Relaxed structures from a DFT study of In on Al's site at the threading screw (c-type) dislocation in AlN (P63mc)

They can include metastable forms and reference structures, such as a clean host or a free molecule. Learned potentials proposed many of the starting structures, and made any amorphous part.

The defect in the dipole's cell (Al335InN336), relaxed in r2SCAN:
672
Lattice="17.0646 -18.8737 2.4891 20.2065 18.8737 -2.4891 0 0 9.9566" pbc="T T T"
N 26.644 11.688 -1.42
N 17.38 11.67 -1.331
N 15.846 14.324 -1.318
N 20.461 11.692 -1.206
N 23.553 11.697 -1.237
N 18.913 14.404 -1.103
N 22.008 14.405 -1.052
Al 14.231 9.886 -1.022
Al 26.671 9.886 -0.876
Al 15.802 7.221 -0.822
Al 17.353 9.881 -0.765
Al 15.798 12.536 -0.826
N 20.454 17.11 -0.801
Al 25.113 7.199 -0.748
Al 20.454 9.887 -0.653
Al 23.56 9.893 -0.691
Al 25.119 12.582 -0.677
Al 17.347 4.504 -0.552
Al 18.901 7.189 -0.644
Al 22.009 7.19 -0.619
Al 18.9 12.584 -0.625
Al 22.008 12.587 -0.576
Al 20.453 4.497 -0.459
Al 23.571 4.492 -0.511
Al 17.341 15.273 -0.521
Al 20.454 15.279 -0.393
Al 18.898 1.81 -0.223
Al 22.007 1.804 -0.21
N 4.917 4.506 -0.11
N 31.2 1.863 0.001
Al 23.511 -0.894 0.131
Al 1.805 0.886 0.085
Al 4.9 0.884 0.087
Al 35.965 0.885 0.129
N 7.982 4.614 0.095
Al 14.116 -0.918 0.202
Al 7.942 0.928 0.249
N 9.335 2.076 0.174
N 32.848 4.53 0.207
Al 26.553 -0.962 0.29
Al 32.778 0.93 0.258
N 9.6 7.204 0.403
Al 15.767 -3.576 0.498
Al 25.067 -3.614 0.535
Al 6.456 3.596 0.48
N 11.157 9.888 0.545
N 11.067 -4.495 0.601
N 11.16 4.503 0.589
N 29.783 -4.502 0.672
Al 29.664 -1.526 0.703
Al 11.064 1.501 0.674
N 29.742 4.538 0.669
Al 12.666 -3.523 0.826
Al 7.98 6.347 0.808
N 12.711 7.203 0.761
Al 26.596 -6.357 0.897
Al 31.33 3.546 0.893
Al 9.449 3.772 0.882
N 28.191 7.201 0.879
N 14.259 9.898 0.88
Al 28.061 -3.781 0.954
N 12.873 1.963 1.04
N 26.632 9.884 1.023
N 7.978 -4.481 1.054
N 31.496 -1.953 1.098
N 26.596 4.508 1.107
N 14.282 4.554 1.099
N 15.818 7.21 1.079
N 25.076 7.2 1.146
N 17.363 9.898 1.134
N 15.808 12.598 1.069
Al 11.133 -6.278 1.179
N 9.563 -1.732 1.22
Al 11.119 6.303 1.168
N 20.451 9.895 1.247
N 23.538 9.902 1.208
N 25.09 12.6 1.225
Al 9.576 -8.982 1.317
Al 29.74 -6.299 1.27
N 4.902 -4.473 1.344
N 28.196 1.789 1.312
N 17.345 4.474 1.348
Al 29.8 6.314 1.278
N 18.902 7.182 1.256
N 21.995 7.184 1.283
Al 12.674 8.996 1.319
N 18.906 12.607 1.274
N 21.997 12.605 1.324
N 20.442 4.473 1.442
N 23.543 4.472 1.394
N 17.353 15.313 1.371
Al 8.017 -6.295 1.549
Al 9.565 -3.613 1.509
N 6.431 -1.772 1.525
Al 28.227 3.695 1.527
Al 28.224 8.994 1.464
Al 14.221 11.688 1.474
N 20.45 15.306 1.505
Al 31.333 -3.67 1.628
N 34.408 -1.745 1.626
N 15.765 1.75 1.584
N 25.051 1.762 1.593
Al 12.704 3.682 1.56
Al 14.237 6.344 1.577
Al 26.656 6.316 1.634
Al 15.787 9.006 1.622
N 3.352 -1.768 1.665
N 18.872 1.77 1.677
N 21.971 1.769 1.69
Al 25.102 8.994 1.716
Al 17.341 11.688 1.747
Al 26.653 11.658 1.664
Al 15.771 14.384 1.733
Al 17.335 6.297 1.816
Al 18.894 8.988 1.801
Al 22.001 8.99 1.835
Al 23.553 11.689 1.84
Al 6.469 -3.606 1.914
Al 15.771 3.607 1.918
Al 20.445 6.293 1.916
Al 23.555 6.295 1.863
Al 20.447 11.687 1.869
N 17.298 -0.929 1.997
N 20.416 -0.925 1.992
N 23.516 -0.939 2.037
N 1.802 0.926 1.985
N 4.904 0.932 1.993
N 35.958 0.935 2.023
Al 25.113 3.604 1.967
Al 18.885 14.384 1.973
Al 22.001 14.381 2.025
Al 3.358 -3.598 2.073
N 14.092 -0.973 2.122
N 26.552 -1.001 2.147
N 7.948 0.942 2.114
Al 18.881 3.601 2.081
Al 21.992 3.599 2.098
Al 7.884 -0.885 2.221
Al 32.777 -0.938 2.238
Al 10.672 -0.715 2.202
Al 29.372 0.738 2.2
Al 14.132 0.949 2.191
N 32.768 0.984 2.172
N 18.872 -14.374 2.328
N 18.868 -3.611 2.266
N 21.979 -3.62 2.288
Al 4.894 -0.909 2.333
Al 26.449 0.798 2.304
Al 17.309 0.911 2.342
Al 20.442 17.072 2.27
N 15.754 -14.366 2.418
N 20.427 -6.299 2.444
N 15.752 -3.614 2.393
N 25.085 -3.646 2.438
N 29.541 -0.995 2.429
Al 1.801 -0.907 2.372
Al 35.959 -0.905 2.368
Al 20.417 0.908 2.379
Al 23.498 0.901 2.38
N 10.977 1.001 2.436
N 6.475 3.621 2.385
N 17.321 -11.683 2.512
N 20.429 -11.681 2.484
N 18.876 -8.989 2.521
N 17.32 -6.296 2.494
N 23.539 -6.316 2.542
N 23.524 -11.65 2.605
N 15.772 -8.993 2.632
N 21.98 -8.985 2.555
N 14.212 -11.663 2.689
N 25.099 -9.003 2.738
N 14.211 -6.331 2.692
N 12.638 -3.675 2.731
Al 15.738 -1.765 2.732
Al 18.861 -1.782 2.673
Al 21.963 -1.791 2.696
Al 3.356 1.783 2.671
N 9.554 3.697 2.741
N 8.026 6.325 2.708
N 26.643 -6.336 2.796
N 28.171 -3.704 2.814
Al 25.039 -1.816 2.829
Al 6.437 1.786 2.773
Al 34.406 1.775 2.775
N 31.312 3.706 2.795
Al 17.322 -15.292 2.87
Al 20.424 -15.295 2.852
N 12.65 -8.978 2.884
Al 20.421 -4.483 2.921
Al 14.221 -15.286 3.037
Al 18.879 -12.597 3.031
N 11.09 -11.655 2.987
Al 17.325 -4.477 2.971
Al 23.518 -4.501 3.01
Al 9.493 1.852 3.044
Al 4.909 4.484 2.966
Al 15.78 -12.59 3.131
Al 21.971 -12.589 3.08
Al 17.336 -9.896 3.144
Al 20.426 -9.89 3.109
Al 18.879 -7.185 3.074
Al 21.97 -7.186 3.104
N 11.086 -6.294 3.08
Al 28.113 -1.854 3.111
N 11.161 6.278 3.068
Al 23.513 -9.876 3.226
N 9.537 -8.979 3.215
Al 15.792 -7.199 3.195
N 29.78 -6.28 3.171
Al 14.243 -4.531 3.178
Al 7.978 4.522 3.227
Al 32.913 4.555 3.247
N 29.77 6.364 3.176
N 12.712 8.972 3.219
Al 14.236 -9.879 3.324
Al 25.066 -7.207 3.285
Al 26.595 -4.532 3.298
Al 12.726 -1.953 3.319
Al 12.682 -12.568 3.373
N 7.956 -6.324 3.45
N 9.423 -3.72 3.379
Al 31.423 1.977 3.375
N 28.119 3.987 3.351
N 28.195 9.012 3.363
N 14.266 11.674 3.372
Al 26.634 -9.88 3.477
Al 12.683 -7.19 3.477
N 31.305 -3.523 3.529
N 12.671 3.525 3.457
N 14.252 6.273 3.471
N 26.593 6.392 3.534
Al 9.567 7.191 3.474
N 15.811 8.977 3.52
Al 11.132 -9.877 3.62
Al 28.186 -7.19 3.586
N 25.074 9.017 3.617
Al 11.125 9.886 3.626
N 17.371 11.679 3.642
N 26.635 11.681 3.564
N 15.84 14.379 3.616
Al 11.101 -4.506 3.666
Al 11.075 4.498 3.687
Al 29.812 4.582 3.736
N 17.35 6.27 3.714
N 18.908 8.976 3.7
N 21.998 8.985 3.736
N 23.546 11.708 3.741
Al 9.568 -7.199 3.836
Al 29.702 -4.493 3.764
N 6.427 -3.573 3.823
N 10.962 -1.37 3.8
N 29.729 1.299 3.828
N 15.787 3.564 3.809
N 20.446 6.274 3.816
N 23.538 6.279 3.767
N 20.457 11.692 3.771
N 25.105 3.568 3.886
Al 12.664 7.19 3.851
Al 28.227 7.227 3.941
N 18.913 14.398 3.875
N 22.01 14.408 3.926
N 3.339 -3.57 3.972
N 18.887 3.574 3.98
N 21.986 3.572 3.999
Al 14.228 9.884 3.959
N 7.903 -0.866 4.068
N 14.122 0.868 4.105
Al 26.662 9.888 4.106
Al 15.793 12.569 4.131
Al 7.967 -4.589 4.17
Al 9.286 -2.052 4.204
N 4.88 -0.875 4.233
N 32.782 -0.858 4.156
N 26.357 0.684 4.167
N 17.301 0.878 4.234
In 27.817 2.136 4.172
Al 14.198 4.488 4.153
Al 26.612 4.671 4.234
Al 15.777 7.191 4.156
Al 25.079 7.247 4.237
Al 17.342 9.881 4.209
N 20.473 17.107 4.172
N 1.793 -0.876 4.27
N 35.953 -0.87 4.262
N 20.405 0.878 4.277
N 23.459 0.864 4.279
Al 12.453 1.766 4.261
Al 18.887 7.188 4.331
Al 20.447 9.888 4.324
Al 23.547 9.908 4.289
Al 25.116 12.588 4.301
Al 4.9 -4.499 4.422
Al 31.161 -1.784 4.353
Al 17.314 4.495 4.423
Al 21.995 7.194 4.361
Al 18.898 12.58 4.353
Al 22.004 12.591 4.403
Al 20.435 4.499 4.518
Al 23.548 4.5 4.464
Al 17.349 15.266 4.457
N 15.803 -1.821 4.628
N 18.886 -1.812 4.571
N 21.989 -1.823 4.596
Al 34.36 -1.797 4.649
N 3.384 1.81 4.571
Al 15.702 1.805 4.604
Al 20.458 15.278 4.582
N 25.106 -1.861 4.732
Al 3.346 -1.805 4.749
Al 6.432 -1.806 4.662
N 6.521 1.809 4.674
Al 18.849 1.809 4.749
Al 24.992 1.778 4.745
N 34.466 1.837 4.669
N 17.318 -15.258 4.77
N 20.429 -15.262 4.753
N 20.436 -4.504 4.821
Al 21.944 1.808 4.781
N 14.206 -15.247 4.931
N 18.88 -12.577 4.931
N 17.33 -4.505 4.87
N 23.55 -4.523 4.913
N 9.705 1.855 4.902
N 4.942 4.497 4.868
N 15.769 -12.568 5.031
N 21.988 -12.572 4.98
N 17.332 -9.893 5.044
N 20.435 -9.887 5.01
N 18.883 -7.195 4.974
N 21.99 -7.196 5.004
N 28.3 -1.873 4.975
N 23.542 -9.88 5.125
N 15.79 -7.22 5.093
N 14.267 -4.606 5.074
Al 17.343 -0.881 5.07
Al 20.434 -0.887 5.07
Al 23.538 -0.902 5.118
Al 1.826 0.887 5.063
Al 4.938 0.882 5.076
Al 36.006 0.889 5.097
N 8.061 4.513 5.117
N 32.921 4.637 5.145
Al 17.317 -17.088 5.173
N 14.218 -9.864 5.222
N 25.106 -7.212 5.182
N 26.677 -4.536 5.188
N 12.911 -2.068 5.152
Al 14.304 -0.922 5.229
Al 8.132 0.922 5.178
N 31.594 2.107 5.214
N 12.666 -12.517 5.264
Al 18.887 -3.579 5.345
Al 26.708 -0.981 5.258
Al 32.972 0.947 5.292
Al 18.878 -14.394 5.406
N 26.67 -9.891 5.375
N 12.654 -7.19 5.379
Al 21.986 -3.591 5.366
N 9.613 7.191 5.371
Al 15.781 -14.389 5.498
N 11.104 -9.858 5.52
N 28.237 -7.207 5.485
Al 20.433 -6.282 5.523
Al 15.793 -3.591 5.459
Al 25.085 -3.614 5.533
Al 6.481 3.579 5.474
N 11.158 9.877 5.525
Al 17.339 -11.693 5.59
Al 20.429 -11.69 5.562
Al 18.886 -8.986 5.598
Al 21.976 -8.983 5.637
Al 17.343 -6.283 5.569
Al 23.532 -6.295 5.626
N 11.089 -4.493 5.565
N 11.181 4.499 5.58
N 29.739 4.502 5.646
Al 23.515 -11.674 5.693
Al 15.803 -8.995 5.712
N 9.54 -7.186 5.736
N 29.813 -4.51 5.657
Al 11.182 -1.496 5.652
Al 29.864 1.479 5.689
N 12.708 7.188 5.747
Al 14.249 -11.661 5.762
Al 25.081 -8.995 5.817
Al 14.273 -6.339 5.786
Al 9.583 3.526 5.804
Al 8.02 6.291 5.779
N 28.192 7.215 5.844
Al 26.638 -6.307 5.868
Al 12.8 -3.765 5.86
Al 28.2 -3.55 5.869
Al 31.459 3.781 5.938
N 14.263 9.878 5.857
Al 12.69 -8.976 5.963
N 9.373 -1.955 6.016
N 14.269 4.485 6.035
N 26.645 9.905 6.006
N 15.848 12.538 6.031
Al 11.153 -11.643 6.08
Al 11.132 -6.292 6.144
N 7.966 -4.544 6.074
N 26.626 4.553 6.142
N 15.812 7.186 6.051
N 25.08 7.215 6.136
N 17.371 9.872 6.108
N 12.683 1.737 6.202
N 28.04 1.908 6.204
Al 11.116 6.282 6.158
Al 29.784 6.308 6.243
N 18.906 7.175 6.232
N 20.456 9.891 6.226
N 23.543 9.909 6.189
N 25.104 12.611 6.201
Al 9.58 -8.977 6.292
Al 29.738 -6.288 6.261
N 4.901 -4.464 6.322
N 31.349 -1.762 6.266
N 17.346 4.476 6.326
N 21.998 7.184 6.262
Al 12.676 8.983 6.297
N 18.918 12.595 6.255
N 22.006 12.606 6.303
N 20.449 4.471 6.419
N 23.549 4.471 6.364
Al 28.232 9.004 6.442
Al 14.238 11.667 6.441
N 17.382 15.297 6.366
Al 9.544 -3.674 6.537
N 15.814 1.777 6.508
Al 12.682 3.617 6.49
Al 14.232 6.298 6.531
N 20.471 15.305 6.481
Al 8.011 -6.332 6.552
Al 31.317 -3.637 6.567
N 34.462 -1.774 6.552
N 6.479 -1.742 6.559
N 25.094 1.742 6.629
Al 28.195 3.663 6.64
Al 26.665 6.349 6.637
Al 15.789 8.986 6.595
Al 26.677 11.692 6.641
N 3.369 -1.763 6.65
N 18.89 1.772 6.65
N 21.989 1.768 6.68
Al 25.11 9.01 6.7
Al 17.363 11.652 6.725
Al 15.847 14.279 6.733
Al 17.337 6.295 6.794
Al 23.559 6.295 6.842
Al 18.902 8.978 6.779
Al 22.007 8.99 6.814
Al 20.459 11.683 6.849
Al 23.566 11.696 6.819
Al 6.475 -3.6 6.893
Al 15.778 3.611 6.896
Al 25.117 3.6 6.949
Al 20.45 6.29 6.895
N 17.343 -0.928 6.975
N 20.443 -0.925 6.971
N 23.557 -0.938 7.013
N 1.829 0.927 6.963
N 4.948 0.933 6.971
N 36.004 0.935 7.001
Al 18.915 14.373 6.953
Al 22.019 14.382 7.003
N 17.339 -17.057 7.071
Al 3.363 -3.594 7.055
N 14.299 -0.938 7.094
N 32.977 0.944 7.149
N 8.155 0.979 7.098
Al 18.889 3.602 7.056
Al 22.002 3.599 7.081
N 18.884 -3.611 7.246
N 26.749 -1.005 7.174
Al 8.111 -0.942 7.167
Al 30.212 -0.751 7.221
Al 11.574 0.719 7.183
Al 14.361 0.889 7.203
Al 26.725 0.909 7.242
N 18.887 -14.374 7.306
N 21.994 -3.62 7.266
Al 4.933 -0.906 7.316
Al 33.01 -0.881 7.257
Al 35.998 -0.905 7.343
Al 17.348 0.913 7.317
Al 20.478 17.07 7.255
N 15.777 -14.357 7.397
N 20.436 -6.301 7.423
N 15.775 -3.617 7.365
N 25.108 -3.642 7.427
N 11.27 -0.998 7.415
Al 1.82 -0.906 7.35
Al 20.438 0.908 7.36
Al 23.545 0.9 7.364
N 29.995 0.964 7.434
N 6.496 3.618 7.369
N 17.332 -11.679 7.49
N 20.441 -11.685 7.463
N 18.883 -8.99 7.499
N 21.99 -8.993 7.536
N 17.33 -6.298 7.47
N 23.547 -6.314 7.524
N 23.549 -11.682 7.589
N 15.782 -8.983 7.611
Al 3.382 1.783 7.646
N 14.234 -11.63 7.662
N 25.104 -9.012 7.714
N 14.228 -6.318 7.686
N 12.696 -3.692 7.72
Al 18.889 -1.782 7.655
Al 21.99 -1.79 7.671
Al 6.508 1.769 7.708
N 9.611 3.68 7.709
N 8.039 6.335 7.67
Al 17.338 -15.29 7.849
Al 20.44 -15.296 7.83
N 26.657 -6.354 7.758
N 28.227 -3.708 7.769
Al 15.81 -1.782 7.754
Al 25.106 -1.795 7.764
Al 34.477 1.795 7.796
N 31.35 3.701 7.798
N 12.653 -8.97 7.864
Al 17.339 -4.482 7.947
Al 20.434 -4.484 7.899
Al 4.921 4.477 7.948
Al 14.241 -15.268 7.998
Al 18.887 -12.596 8.01
N 11.099 -11.649 7.984
N 11.091 -6.269 8.045
Al 23.531 -4.495 7.993
Al 12.754 -1.847 8.024
Al 15.79 -12.58 8.106
Al 21.983 -12.599 8.061
Al 17.342 -9.892 8.124
Al 20.432 -9.894 8.088
Al 18.886 -7.187 8.053
Al 21.978 -7.19 8.082
Al 31.415 1.848 8.089
N 11.164 6.299 8.059
N 29.745 6.293 8.142
Al 23.525 -9.895 8.202
N 9.542 -8.96 8.194
Al 15.803 -7.193 8.183
N 29.784 -6.308 8.162
Al 26.622 -4.553 8.228
Al 14.272 -4.516 8.206
Al 8.006 4.535 8.156
N 12.714 8.983 8.197
Al 14.247 -9.86 8.305
Al 25.074 -7.214 8.255
Al 28.136 -1.981 8.336
Al 9.521 1.959 8.297
Al 32.929 4.531 8.275
N 28.198 8.987 8.342
N 14.269 11.672 8.342
Al 12.721 -12.513 8.365
N 7.998 -6.265 8.447
N 31.451 -3.734 8.435
N 9.577 -3.518 8.434
N 12.825 3.724 8.36
N 14.292 6.328 8.432
Al 26.636 -9.894 8.453
Al 12.686 -7.18 8.451
N 28.219 3.546 8.537
N 26.647 6.288 8.529
Al 9.568 7.194 8.457
N 15.822 8.994 8.496
Al 11.131 -9.867 8.604
Al 28.188 -7.203 8.57
Al 11.147 4.511 8.646
N 25.095 8.989 8.596
Al 11.123 9.881 8.603
Al 11.174 -4.49 8.664
Al 29.77 -4.515 8.728
Al 29.833 4.511 8.743
N 17.364 6.278 8.696
N 23.55 6.268 8.741
N 18.917 8.974 8.68
N 22.005 8.981 8.714
Al 9.586 -7.18 8.827
N 6.46 -3.557 8.784
N 29.902 -1.404 8.816
N 11.284 1.373 8.78
N 15.82 3.577 8.805
N 25.1 3.559 8.84
N 20.458 6.272 8.795
Al 12.681 7.205 8.817
Al 28.236 7.196 8.937
N 3.36 -3.568 8.953
N 18.909 3.574 8.956
N 22.005 3.572 8.98
Al 8.049 -4.481 9.128
N 8.121 -0.862 9.082
N 32.976 -0.868 9.104
N 14.343 0.87 9.05
Al 31.591 -2.053 9.243
Al 9.789 -1.759 9.237
N 1.822 -0.877 9.249
N 4.938 -0.873 9.209
N 36.003 -0.873 9.242
N 17.364 0.879 9.216
N 26.739 0.851 9.159
Al 12.96 2.056 9.184
Al 26.671 4.505 9.194
Al 14.281 4.594 9.152
N 20.45 0.878 9.257
N 23.562 0.869 9.256
Al 28.359 1.795 9.343
Al 4.932 -4.487 9.398
N 3.355 1.812 9.545
Al 6.539 -1.798 9.578
N 18.861 -1.809 9.555
N 21.969 -1.818 9.57
N 6.443 1.825 9.604
Al 15.813 1.811 9.645
Al 25.157 1.794 9.639
N 17.331 -15.256 9.75
N 20.442 -15.261 9.729
Al 3.385 -1.803 9.72
N 15.726 -1.806 9.655
N 25.044 -1.845 9.654
Al 34.454 -1.806 9.686
N 34.383 1.819 9.697
N 17.305 -4.496 9.849
N 20.422 -4.502 9.799
N 14.223 -15.243 9.903
N 18.881 -12.575 9.909
N 23.53 -4.522 9.891
N 12.545 -1.851 9.882
N 15.77 -12.562 10.007
N 21.991 -12.578 9.96
N 17.324 -9.883 10.023
N 20.431 -9.887 9.988
N 18.872 -7.191 9.953
N 21.98 -7.197 9.981
Al 20.419 -0.886 10.048
N 23.535 -9.888 10.099
N 15.764 -7.191 10.079
N 26.598 -4.631 10.124
N 14.188 -4.509 10.096
Al 17.308 -0.879 10.059
Al 17.345 -17.087 10.155
N 14.211 -9.864 10.204
N 25.081 -7.24 10.154
N 27.941 -2.106 10.157
N 12.672 -12.537 10.262
N 12.637 -7.186 10.349
Al 18.871 -3.578 10.323
Al 21.972 -3.587 10.344
Al 18.887 -14.392 10.384
N 26.666 -9.892 10.354
Al 15.79 -14.381 10.472
Al 20.43 -11.69 10.54
N 11.094 -9.874 10.499
N 28.222 -7.211 10.472
Al 20.425 -6.28 10.501
Al 17.338 -11.687 10.568
Al 18.881 -8.983 10.577
Al 21.972 -8.984 10.612
Al 17.33 -6.275 10.552
Al 23.521 -6.298 10.598
Al 23.518 -11.679 10.663
Al 15.79 -8.979 10.692
N 9.542 -7.185 10.723
Al 14.249 -11.662 10.75
Al 25.069 -9.009 10.794
Al 14.23 -6.287 10.758
Al 12.681 -8.975 10.941
Al 11.133 -11.67 11.047
N 17.309 -17.06 12.055
